Relaxed crystal structures

Co2GeAs5 (C2/m), relaxed in r2SCAN:
{"group": "I2/m", "cell": {"a": 8.187, "b": 8.213, "c": 8.246, "beta": 89.17}, "sites": [["Co", "4e", 0.25, 0.25, 0.25], ["Co", "4f", 0.25, 0.25, 0.75], ["Ge", "4i", 0.1502, 0, 0.3527], ["As", "4i", 0.8487, 0, 0.3346], ["As", "8j", 0.0022, 0.3434, 0.1506], ["As", "8j", 0.3431, 0.1533, 0.0007]]}

Co2GeAs3 (Pm), relaxed in r2SCAN:
{"group": "Pm", "cell": {"a": 5.262, "b": 2.91, "c": 5.956, "beta": 89.46}, "sites": [["Co", "1a", 0, 0, 0], ["Co", "1b", 0.5092, 0.5, 0.5066], ["Ge", "1a", 0.1841, 0, 0.3649], ["As", "1a", 0.8255, 0, 0.6347], ["As", "1b", 0.6831, 0.5, 0.1414], ["As", "1b", 0.3223, 0.5, 0.8673]]}

Co2GeSb3 (Pm), relaxed in r2SCAN:
{"group": "Pm", "cell": {"a": 5.646, "b": 3.163, "c": 6.379, "beta": 90.4}, "sites": [["Co", "1a", 0, 0, 0], ["Co", "1b", 0.4862, 0.5, 0.488], ["Ge", "1a", 0.1926, 0, 0.3469], ["Sb", "1a", 0.8167, 0, 0.6219], ["Sb", "1b", 0.6883, 0.5, 0.1382], ["Sb", "1b", 0.3038, 0.5, 0.8473]]}

CoSb2 (P21/c), no spin, relaxed in r2SCAN:
{"group": "P2_1/c", "cell": {"a": 6.492, "b": 6.382, "c": 6.527, "beta": 116.92}, "sites": [["Co", "4e", 0.2689, -0.0001, 0.2801], ["Sb", "4e", 0.3487, 0.3569, 0.1654], ["Sb", "4e", 0.1474, 0.6395, 0.3685]]}

Co8Ge13Te11 (P1), relaxed in r2SCAN:
{"group": "P1", "cell": {"a": 8.661, "b": 8.743, "c": 8.689, "alpha": 90.4, "beta": 89.95, "gamma": 90.04}, "sites": [["Co", "1a", 0.243, 0.243, 0.243], ["Co", "1a", 0.756, 0.758, 0.7519], ["Co", "1a", 0.7523, 0.2525, 0.2507], ["Co", "1a", 0.2511, 0.7487, 0.2497], ["Co", "1a", 0.2476, 0.2508, 0.7504], ["Co", "1a", 0.2469, 0.7457, 0.7456], ["Co", "1a", 0.7549, 0.2472, 0.7451], ["Co", "1a", 0.7448, 0.7465, 0.2446], ["Ge", "1a", -0.0045, 0.3071, 0.1442], ["Ge", "1a", 0.0017, 0.7209, 0.832], ["Ge", "1a", 0.1671, -0.005, 0.312], ["Ge", "1a", 0.8329, 0.0054, 0.6707], ["Ge", "1a", 0.315, 0.1679, -0.0062], ["Ge", "1a", 0.6756, 0.8347, 0.0014], ["Ge", "1a", 0.4997, 0.8202, 0.3304], ["Ge", "1a", 0.4994, 0.1801, 0.6665], ["Ge", "1a", 0.321, 0.4969, 0.8218], ["Ge", "1a", 0.6695, 0.4962, 0.1769], ["Ge", "1a", 0.8252, 0.3317, 0.5002], ["Ge", "1a", 0.1773, 0.6642, 0.4952], ["Ge", "1a", -0.0014, 0.2853, 0.8504], ["Te", "1a", -0.0009, 0.6537, 0.1353], ["Te", "1a", 0.852, -0.0017, 0.3384], ["Te", "1a", 0.1507, 0.001, 0.6476], ["Te", "1a", 0.3445, 0.8523, -0.0031], ["Te", "1a", 0.6558, 0.148, -0.0022], ["Te", "1a", 0.5038, 0.8437, 0.6449], ["Te", "1a", 0.495, 0.1534, 0.3511], ["Te", "1a", 0.6581, 0.5016, 0.8444], ["Te", "1a", 0.3521, 0.4926, 0.1537], ["Te", "1a", 0.8436, 0.6464, 0.4999], ["Te", "1a", 0.152, 0.3513, 0.4954]]}

Co2GeAs5 (P1), no spin, relaxed in r2SCAN:
{"group": "P1", "cell": {"a": 7.114, "b": 7.118, "c": 7.084, "alpha": 109.64, "beta": 108.97, "gamma": 109.43}, "sites": [["Co", "1a", 0.5, 0.5, 0.5], ["Co", "1a", 0.5013, -0.0086, -0.0001], ["Co", "1a", 0.0076, 0.4927, 0.0077], ["Co", "1a", 0.0002, -0.0079, 0.5043], ["Ge", "1a", 0.5011, 0.1495, 0.3532], ["Ge", "1a", 0.6548, 0.4893, 0.844], ["As", "1a", 0.503, 0.8449, 0.6534], ["As", "1a", 0.1898, 0.8428, 0.3413], ["As", "1a", 0.812, 0.1488, 0.6652], ["As", "1a", 0.3516, 0.4927, 0.1527], ["As", "1a", 0.3448, 0.1822, 0.8489], ["As", "1a", 0.6616, 0.8071, 0.1556], ["As", "1a", 0.1555, 0.3382, 0.4992], ["As", "1a", 0.8488, 0.6492, 0.5104], ["As", "1a", 0.8482, 0.3367, 0.1962], ["As", "1a", 0.1543, 0.6515, 0.8135]]}

Co2GeAs5 (Imm2), no spin, relaxed in r2SCAN:
{"group": "Imm2", "cell": {"a": 8.156, "b": 8.271, "c": 8.248}, "sites": [["Co", "8e", 0.2512, 0.2531, 0.25], ["Ge", "4c", 0.1727, 0, 0.3435], ["As", "4c", 0.1506, 0, 0.6517], ["As", "4d", 0, 0.3418, 0.1543], ["As", "4d", 0, 0.3394, 0.8543], ["As", "8e", 0.3421, 0.1516, 0.0005]]}
